Relaxed structures from a DFT study of these cases:
- 1,2-ethanedithiol adsorbed on bare Cu(111)
- the reaction ethanedithiol → C2H5S2* + H* (by S-H scission; ethanedithiol = 1,2-ethanedithiol) on bare Cu(111)
- the reaction ethanedithiol → HS* + C2H4* + HS* (in which further bonds part too; ethanedithiol = 1,2-ethanedithiol) on bare Cu(111)

They can include metastable forms and reference structures, such as a clean host or a free molecule. Learned potentials proposed many of the starting structures, and made any amorphous part.

A molecule (C2H6S2), relaxed in r2SCAN+rVV10:
10
C2H6S2
S 0.815 1.738 -0.331
C 0.387 0.053 -0.858
C -0.729 -0.597 -0.058
S -0.313 -0.939 1.677
H 1.45 1.383 0.797
H 1.286 -0.564 -0.847
H 0.07 0.163 -1.898
H -1.637 0.003 -0.095
H -0.957 -1.577 -0.484
H -0.371 0.335 2.097

A slab (C2Cu64H6S2), relaxed in r2SCAN+rVV10 with the first 32 atoms held:
74
Lattice="10.07 0 0 -5.035 8.7209 0 0 0 25" pbc="T T F"
Cu 0 1.454 6
Cu 2.518 1.454 6
Cu 5.035 1.454 6
Cu 7.552 1.454 6
Cu -1.259 3.634 6
Cu 1.259 3.634 6
Cu 3.776 3.634 6
Cu 6.294 3.634 6
Cu -2.518 5.814 6
Cu 0 5.814 6
Cu 2.518 5.814 6
Cu 5.035 5.814 6
Cu -3.776 7.994 6
Cu -1.259 7.994 6
Cu 1.259 7.994 6
Cu 3.776 7.994 6
Cu 1.259 0.727 8.056
Cu 3.776 0.727 8.056
Cu 6.294 0.727 8.056
Cu 8.811 0.727 8.056
Cu 0 2.907 8.056
Cu 2.518 2.907 8.056
Cu 5.035 2.907 8.056
Cu 7.552 2.907 8.056
Cu -1.259 5.087 8.056
Cu 1.259 5.087 8.056
Cu 3.776 5.087 8.056
Cu 6.294 5.087 8.056
Cu -2.518 7.267 8.056
Cu 0 7.267 8.056
Cu 2.518 7.267 8.056
Cu 5.035 7.267 8.056
Cu 7.548 0.006 10.089
Cu 10.059 0.008 10.089
Cu 1.244 2.183 10.085
Cu 3.77 2.184 10.095
Cu 6.289 2.183 10.095
Cu 8.803 2.183 10.092
Cu -0.01 4.379 10.121
Cu 2.508 4.365 10.097
Cu 5.029 4.366 10.1
Cu 7.546 4.361 10.086
Cu 1.238 6.536 10.121
Cu 3.771 6.55 10.089
Cu 6.286 6.547 10.086
Cu -2.514 8.718 10.113
Cu -0.023 8.719 10.125
Cu -1.249 6.556 10.163
Cu -0.013 1.458 12.136
Cu 2.497 1.487 12.109
Cu 5.034 1.484 12.127
Cu 7.543 1.456 12.141
Cu -1.29 3.616 12.121
Cu 1.263 3.615 12.12
Cu 3.773 3.641 12.142
Cu 6.28 3.635 12.142
Cu -2.559 5.792 12.095
Cu 2.542 5.818 12.111
Cu 5.024 5.819 12.139
Cu -3.817 7.997 12.103
Cu 1.278 8.015 12.106
Cu 3.768 8.002 12.142
Cu -0.005 5.801 12.254
Cu -1.283 8.03 12.252
H -2.664 6.142 14.413
S 0.46 5.561 14.533
S -1.453 8.218 14.622
H 2.413 0.166 14.698
H 1.024 6.751 14.829
C -2.097 6.609 15.229
C -0.967 5.714 15.689
H -1.337 4.693 15.799
H -2.775 6.808 16.061
H -0.548 6.041 16.641

A slab (C2Cu64H6S2), relaxed in r2SCAN+rVV10 with the first 32 atoms held:
74
Lattice="10.07 0 0 -5.035 8.7209 0 0 0 25" pbc="T T F"
Cu 0 1.454 6
Cu 2.518 1.454 6
Cu 5.035 1.454 6
Cu 7.552 1.454 6
Cu -1.259 3.634 6
Cu 1.259 3.634 6
Cu 3.776 3.634 6
Cu 6.294 3.634 6
Cu -2.518 5.814 6
Cu 0 5.814 6
Cu 2.518 5.814 6
Cu 5.035 5.814 6
Cu -3.776 7.994 6
Cu -1.259 7.994 6
Cu 1.259 7.994 6
Cu 3.776 7.994 6
Cu 1.259 0.727 8.056
Cu 3.776 0.727 8.056
Cu 6.294 0.727 8.056
Cu 8.811 0.727 8.056
Cu 0 2.907 8.056
Cu 2.518 2.907 8.056
Cu 5.035 2.907 8.056
Cu 7.552 2.907 8.056
Cu -1.259 5.087 8.056
Cu 1.259 5.087 8.056
Cu 3.776 5.087 8.056
Cu 6.294 5.087 8.056
Cu -2.518 7.267 8.056
Cu 0 7.267 8.056
Cu 2.518 7.267 8.056
Cu 5.035 7.267 8.056
Cu 2.513 0.006 10.09
Cu 5.023 0.007 10.086
Cu 1.252 2.182 10.096
Cu 3.769 2.199 10.13
Cu 6.284 2.181 10.09
Cu 8.803 2.184 10.098
Cu 2.523 4.348 10.112
Cu -0.01 4.366 10.095
Cu 5.014 4.351 10.112
Cu 7.546 4.367 10.092
Cu -3.776 6.549 10.082
Cu -1.267 6.548 10.096
Cu 1.244 6.548 10.082
Cu 3.767 6.562 10.112
Cu 2.523 8.718 10.126
Cu 5.014 8.717 10.132
Cu 2.5 1.444 12.127
Cu 5.038 1.442 12.125
Cu -0.008 1.474 12.13
Cu 7.54 1.475 12.128
Cu -1.27 3.643 12.147
Cu 1.225 3.635 12.125
Cu 6.309 3.632 12.116
Cu -2.519 5.817 12.135
Cu -0.017 5.819 12.135
Cu 2.477 5.815 12.071
Cu 5.057 5.828 12.071
Cu -3.758 7.995 12.126
Cu -1.266 7.999 12.143
Cu 1.222 7.997 12.116
Cu 3.766 3.644 12.268
Cu 3.767 7.993 12.274
H 5.137 5.686 14.437
H 2.403 5.944 14.446
S 3.847 3.672 14.64
S 3.695 7.957 14.645
H 5.045 3.079 14.828
H 2.501 8.551 14.845
C 4.378 5.353 15.157
C 3.167 6.275 15.162
H 4.836 5.288 16.144
H 2.717 6.34 16.152

A slab (C2Cu64H6S2), relaxed in r2SCAN+rVV10 with the first 32 atoms held:
74
Lattice="10.07 0 0 -5.035 8.7209 0 0 0 25" pbc="T T F"
Cu 0 1.454 6
Cu 2.518 1.454 6
Cu 5.035 1.454 6
Cu 7.552 1.454 6
Cu -1.259 3.634 6
Cu 1.259 3.634 6
Cu 3.776 3.634 6
Cu 6.294 3.634 6
Cu -2.518 5.814 6
Cu 0 5.814 6
Cu 2.518 5.814 6
Cu 5.035 5.814 6
Cu -3.776 7.994 6
Cu -1.259 7.994 6
Cu 1.259 7.994 6
Cu 3.776 7.994 6
Cu 1.259 0.727 8.056
Cu 3.776 0.727 8.056
Cu 6.294 0.727 8.056
Cu 8.811 0.727 8.056
Cu 0 2.907 8.056
Cu 2.518 2.907 8.056
Cu 5.035 2.907 8.056
Cu 7.552 2.907 8.056
Cu -1.259 5.087 8.056
Cu 1.259 5.087 8.056
Cu 3.776 5.087 8.056
Cu 6.294 5.087 8.056
Cu -2.518 7.267 8.056
Cu 0 7.267 8.056
Cu 2.518 7.267 8.056
Cu 5.035 7.267 8.056
Cu 2.497 0.011 10.076
Cu 5.045 0 10.111
Cu 10.054 0.005 10.09
Cu 1.244 2.183 10.094
Cu 3.766 2.185 10.093
Cu 6.29 2.187 10.092
Cu 8.799 2.176 10.088
Cu -2.526 4.381 10.13
Cu -0.006 4.358 10.084
Cu 2.509 4.36 10.091
Cu 5.028 4.365 10.101
Cu -3.769 6.538 10.134
Cu -1.277 6.537 10.108
Cu 3.773 6.548 10.092
Cu 1.257 6.559 10.107
Cu 2.495 8.715 10.135
Cu -0.014 1.458 12.141
Cu 2.499 1.472 12.128
Cu 5.023 1.48 12.119
Cu 7.541 1.465 12.14
Cu -1.253 3.611 12.113
Cu 1.254 3.633 12.141
Cu 3.766 3.635 12.141
Cu 6.279 3.632 12.132
Cu 0.006 5.787 12.076
Cu 2.536 5.798 12.11
Cu 5.018 5.817 12.134
Cu -3.803 8.023 12.129
Cu -1.303 8.032 12.055
Cu 3.774 7.995 12.137
Cu -2.511 5.836 12.28
Cu 1.237 7.993 12.268
H -1.313 8.398 14.219
H 0.538 6.111 14.336
S -2.328 5.551 14.634
S 0.848 7.399 14.64
H -1.238 4.759 14.717
C -0.832 7.957 15.105
C -1.733 6.913 15.726
H 4.365 0.049 15.818
H -2.656 7.405 16.042
H -1.284 6.438 16.599

A slab (C2Cu64H6S2), relaxed in r2SCAN+rVV10 with the first 32 atoms held:
74
Lattice="10.07 0 0 -5.035 8.7209 0 0 0 25" pbc="T T F"
Cu 0 1.454 6
Cu 2.518 1.454 6
Cu 5.035 1.454 6
Cu 7.552 1.454 6
Cu -1.259 3.634 6
Cu 1.259 3.634 6
Cu 3.776 3.634 6
Cu 6.294 3.634 6
Cu -2.518 5.814 6
Cu 0 5.814 6
Cu 2.518 5.814 6
Cu 5.035 5.814 6
Cu -3.776 7.994 6
Cu -1.259 7.994 6
Cu 1.259 7.994 6
Cu 3.776 7.994 6
Cu 1.259 0.727 8.056
Cu 3.776 0.727 8.056
Cu 6.294 0.727 8.056
Cu 8.811 0.727 8.056
Cu 0 2.907 8.056
Cu 2.518 2.907 8.056
Cu 5.035 2.907 8.056
Cu 7.552 2.907 8.056
Cu -1.259 5.087 8.056
Cu 1.259 5.087 8.056
Cu 3.776 5.087 8.056
Cu 6.294 5.087 8.056
Cu -2.518 7.267 8.056
Cu 0 7.267 8.056
Cu 2.518 7.267 8.056
Cu 5.035 7.267 8.056
Cu 2.505 0.006 10.089
Cu 5.028 0.004 10.096
Cu 7.546 0.004 10.095
Cu 10.061 0.006 10.095
Cu 1.248 2.185 10.094
Cu 3.769 2.185 10.1
Cu 6.286 2.187 10.099
Cu 8.804 2.184 10.095
Cu -0.008 4.38 10.128
Cu 2.508 4.366 10.097
Cu 5.027 4.366 10.101
Cu 7.544 4.365 10.096
Cu -1.253 6.534 10.126
Cu 1.237 6.539 10.126
Cu 3.771 6.549 10.092
Cu 6.285 6.548 10.093
Cu -0.011 1.458 12.133
Cu 2.505 1.46 12.134
Cu 5.026 1.466 12.138
Cu 7.543 1.459 12.141
Cu -1.29 3.623 12.121
Cu 1.266 3.621 12.122
Cu 3.771 3.637 12.141
Cu 6.279 3.639 12.142
Cu -2.553 5.815 12.122
Cu 2.536 5.817 12.112
Cu 5.025 5.822 12.142
Cu -3.792 8.001 12.131
Cu -1.285 8.019 12.105
Cu 1.257 8.025 12.126
Cu 3.768 8.002 12.136
Cu -0.016 5.832 12.268
H -1.363 8.212 14.334
H 5.901 0.272 14.364
S 0.232 5.553 14.547
H 1.219 6.431 14.865
H -1.99 6.009 15.219
C -1.044 7.943 15.352
C -1.031 6.434 15.531
S 5.578 0.043 15.673
H -1.78 8.371 16.036
H -0.848 6.16 16.571

A slab (C2Cu64H6S2), relaxed in r2SCAN+rVV10 with the first 32 atoms held:
74
Lattice="10.07 0 0 -5.035 8.7209 0 0 0 25" pbc="T T F"
Cu 0 1.454 6
Cu 2.518 1.454 6
Cu 5.035 1.454 6
Cu 7.552 1.454 6
Cu -1.259 3.634 6
Cu 1.259 3.634 6
Cu 3.776 3.634 6
Cu 6.294 3.634 6
Cu -2.518 5.814 6
Cu 0 5.814 6
Cu 2.518 5.814 6
Cu 5.035 5.814 6
Cu -3.776 7.994 6
Cu -1.259 7.994 6
Cu 1.259 7.994 6
Cu 3.776 7.994 6
Cu 1.259 0.727 8.056
Cu 3.776 0.727 8.056
Cu 6.294 0.727 8.056
Cu 8.811 0.727 8.056
Cu 0 2.907 8.056
Cu 2.518 2.907 8.056
Cu 5.035 2.907 8.056
Cu 7.552 2.907 8.056
Cu -1.259 5.087 8.056
Cu 1.259 5.087 8.056
Cu 3.776 5.087 8.056
Cu 6.294 5.087 8.056
Cu -2.518 7.267 8.056
Cu 0 7.267 8.056
Cu 2.518 7.267 8.056
Cu 5.035 7.267 8.056
Cu 2.508 0.002 10.094
Cu 5.027 0.004 10.099
Cu 7.545 0.003 10.099
Cu 10.064 0.002 10.094
Cu 1.25 2.202 10.129
Cu 3.766 2.186 10.101
Cu 6.286 2.185 10.099
Cu 8.804 2.183 10.093
Cu 0.007 4.359 10.124
Cu 2.497 4.358 10.126
Cu 5.027 4.368 10.094
Cu 7.543 4.368 10.091
Cu -1.268 6.544 10.094
Cu 1.25 6.546 10.097
Cu 3.772 6.547 10.092
Cu 6.286 6.547 10.098
Cu -0.023 1.44 12.123
Cu 2.519 1.436 12.121
Cu 5.029 1.457 12.138
Cu 7.538 1.455 12.136
Cu -1.291 3.631 12.106
Cu 3.793 3.64 12.122
Cu 6.284 3.641 12.135
Cu -2.529 5.823 12.133
Cu -0.018 5.844 12.126
Cu 2.519 5.847 12.113
Cu 5.028 5.822 12.136
Cu -3.787 7.998 12.138
Cu -1.269 8 12.14
Cu 1.249 8.007 12.141
Cu 3.768 8.001 12.143
Cu 1.238 3.642 12.267
H -1.485 3.774 14.35
H -0.915 6.068 14.375
S 1.618 3.689 14.542
H 1.417 4.992 14.87
H 0.044 2.059 15.219
C -1.078 3.896 15.364
C 0.203 3.095 15.533
S -0.916 5.676 15.684
H -1.829 3.507 16.055
H 0.539 3.1 16.571

A slab (C2Cu64H6S2), relaxed in r2SCAN+rVV10 with the first 32 atoms held:
74
Lattice="10.07 0 0 -5.035 8.7209 0 0 0 25" pbc="T T F"
Cu 0 1.454 6
Cu 2.518 1.454 6
Cu 5.035 1.454 6
Cu 7.552 1.454 6
Cu -1.259 3.634 6
Cu 1.259 3.634 6
Cu 3.776 3.634 6
Cu 6.294 3.634 6
Cu -2.518 5.814 6
Cu 0 5.814 6
Cu 2.518 5.814 6
Cu 5.035 5.814 6
Cu -3.776 7.994 6
Cu -1.259 7.994 6
Cu 1.259 7.994 6
Cu 3.776 7.994 6
Cu 1.259 0.727 8.056
Cu 3.776 0.727 8.056
Cu 6.294 0.727 8.056
Cu 8.811 0.727 8.056
Cu 0 2.907 8.056
Cu 2.518 2.907 8.056
Cu 5.035 2.907 8.056
Cu 7.552 2.907 8.056
Cu -1.259 5.087 8.056
Cu 1.259 5.087 8.056
Cu 3.776 5.087 8.056
Cu 6.294 5.087 8.056
Cu -2.518 7.267 8.056
Cu 0 7.267 8.056
Cu 2.518 7.267 8.056
Cu 5.035 7.267 8.056
Cu 2.509 0.019 10.125
Cu 5.027 0.022 10.127
Cu 7.544 0.002 10.094
Cu 10.064 0.003 10.093
Cu -1.267 2.193 10.078
Cu 1.264 2.18 10.111
Cu 6.273 2.179 10.118
Cu -2.522 4.367 10.086
Cu -0.01 4.366 10.091
Cu 2.509 4.364 10.088
Cu 5.028 4.366 10.086
Cu -1.267 6.545 10.093
Cu 1.249 6.543 10.094
Cu 3.768 6.544 10.099
Cu 6.289 6.543 10.094
Cu 3.768 2.167 10.165
Cu -0.041 1.455 12.098
Cu 7.572 1.457 12.108
Cu -1.269 3.642 12.136
Cu 1.239 3.669 12.107
Cu 3.768 3.681 12.108
Cu 6.295 3.672 12.102
Cu -2.525 5.818 12.14
Cu -0.011 5.817 12.143
Cu 2.508 5.823 12.144
Cu 5.025 5.822 12.144
Cu -3.805 7.977 12.121
Cu -1.264 7.971 12.12
Cu 1.266 7.977 12.121
Cu 3.769 7.993 12.14
Cu 2.488 1.458 12.245
Cu 5.044 1.461 12.264
H 6.189 2.796 14.542
S 2.075 1.42 14.552
S 5.674 1.547 14.565
H 0.976 2.206 14.568
H 3.379 3.449 14.814
C 3.168 2.587 15.455
C 4.433 1.876 15.889
H 4.208 0.898 16.318
H 2.615 2.917 16.336
H 4.953 2.463 16.647

A slab (C2Cu64H6S2), relaxed in r2SCAN+rVV10 with the first 32 atoms held:
74
Lattice="10.07 0 0 -5.035 8.7209 0 0 0 25" pbc="T T F"
Cu 0 1.454 6
Cu 2.518 1.454 6
Cu 5.035 1.454 6
Cu 7.552 1.454 6
Cu -1.259 3.634 6
Cu 1.259 3.634 6
Cu 3.776 3.634 6
Cu 6.294 3.634 6
Cu -2.518 5.814 6
Cu 0 5.814 6
Cu 2.518 5.814 6
Cu 5.035 5.814 6
Cu -3.776 7.994 6
Cu -1.259 7.994 6
Cu 1.259 7.994 6
Cu 3.776 7.994 6
Cu 1.259 0.727 8.056
Cu 3.776 0.727 8.056
Cu 6.294 0.727 8.056
Cu 8.811 0.727 8.056
Cu 0 2.907 8.056
Cu 2.518 2.907 8.056
Cu 5.035 2.907 8.056
Cu 7.552 2.907 8.056
Cu -1.259 5.087 8.056
Cu 1.259 5.087 8.056
Cu 3.776 5.087 8.056
Cu 6.294 5.087 8.056
Cu -2.518 7.267 8.056
Cu 0 7.267 8.056
Cu 2.518 7.267 8.056
Cu 5.035 7.267 8.056
Cu 2.512 0.006 10.082
Cu 5.038 0.009 10.111
Cu 10.061 0.006 10.081
Cu -1.246 2.172 10.103
Cu 1.251 2.187 10.075
Cu 3.771 2.163 10.149
Cu 6.274 2.178 10.112
Cu -0.005 4.38 10.118
Cu 2.511 4.361 10.081
Cu 5.028 4.362 10.093
Cu 7.543 4.361 10.085
Cu -1.249 6.529 10.119
Cu 3.773 6.544 10.086
Cu -3.785 6.564 10.11
Cu 2.499 8.719 10.109
Cu 1.238 6.558 10.151
Cu 7.581 1.481 12.106
Cu -1.283 3.626 12.11
Cu 1.265 3.639 12.1
Cu 3.763 3.65 12.133
Cu 6.283 3.655 12.125
Cu -2.55 5.808 12.117
Cu 2.547 5.802 12.098
Cu 5.028 5.819 12.137
Cu -1.29 7.983 12.068
Cu 3.771 7.981 12.107
Cu -0.009 1.457 12.177
Cu 2.475 1.464 12.168
Cu 4.997 1.488 12.24
Cu -3.797 8 12.174
Cu 1.267 7.994 12.215
Cu -0.024 5.796 12.267
H 1.24 0.727 13.128
S 5.688 0.372 14.107
H -1.567 8.047 14.201
S 0.372 5.635 14.576
H 1.621 6.143 14.569
C -0.758 8.239 14.922
C -0.377 6.95 15.619
H 3.879 0.217 15.662
H -1.272 6.485 16.039
H 0.334 7.122 16.428

A slab (C2Cu64H6S2), relaxed in r2SCAN+rVV10 with the first 32 atoms held:
74
Lattice="10.07 0 0 -5.035 8.7209 0 0 0 25" pbc="T T F"
Cu 0 1.454 6
Cu 2.518 1.454 6
Cu 5.035 1.454 6
Cu 7.552 1.454 6
Cu -1.259 3.634 6
Cu 1.259 3.634 6
Cu 3.776 3.634 6
Cu 6.294 3.634 6
Cu -2.518 5.814 6
Cu 0 5.814 6
Cu 2.518 5.814 6
Cu 5.035 5.814 6
Cu -3.776 7.994 6
Cu -1.259 7.994 6
Cu 1.259 7.994 6
Cu 3.776 7.994 6
Cu 1.259 0.727 8.056
Cu 3.776 0.727 8.056
Cu 6.294 0.727 8.056
Cu 8.811 0.727 8.056
Cu 0 2.907 8.056
Cu 2.518 2.907 8.056
Cu 5.035 2.907 8.056
Cu 7.552 2.907 8.056
Cu -1.259 5.087 8.056
Cu 1.259 5.087 8.056
Cu 3.776 5.087 8.056
Cu 6.294 5.087 8.056
Cu -2.518 7.267 8.056
Cu 0 7.267 8.056
Cu 2.518 7.267 8.056
Cu 5.035 7.267 8.056
Cu 10.062 0.007 10.077
Cu 1.245 2.201 10.099
Cu 3.766 2.2 10.103
Cu 6.31 2.174 10.125
Cu 8.787 2.17 10.116
Cu 0.016 4.381 10.134
Cu 2.509 4.356 10.103
Cu 5.013 4.356 10.111
Cu 7.549 4.365 10.077
Cu -1.256 6.541 10.094
Cu 1.253 6.539 10.117
Cu 3.764 6.543 10.093
Cu 6.286 6.547 10.082
Cu -2.514 8.719 10.093
Cu 0.001 8.717 10.089
Cu 7.526 0.017 10.165
Cu -0.004 1.441 12.1
Cu 2.504 1.426 12.096
Cu 5.024 1.466 12.079
Cu -1.274 3.654 12.081
Cu 6.302 3.656 12.107
Cu -2.553 5.815 12.106
Cu 2.554 5.816 12.106
Cu 5.055 5.84 12.12
Cu -3.783 7.998 12.125
Cu -1.298 8.015 12.128
Cu 3.798 7.991 12.111
Cu 1.224 3.624 12.203
Cu 3.815 3.642 12.205
Cu -0.056 5.801 12.206
Cu 1.255 7.994 12.181
Cu 7.552 1.476 12.338
S 2.523 3.911 14.064
S 0.29 7.118 14.067
H -0.864 7.803 14.307
C 8.075 1.176 14.44
C 6.904 1.896 14.403
H 2.513 5.234 14.377
H 5.948 1.399 14.535
H 6.911 2.974 14.527
H 8.053 0.102 14.595
H 9.028 1.671 14.589
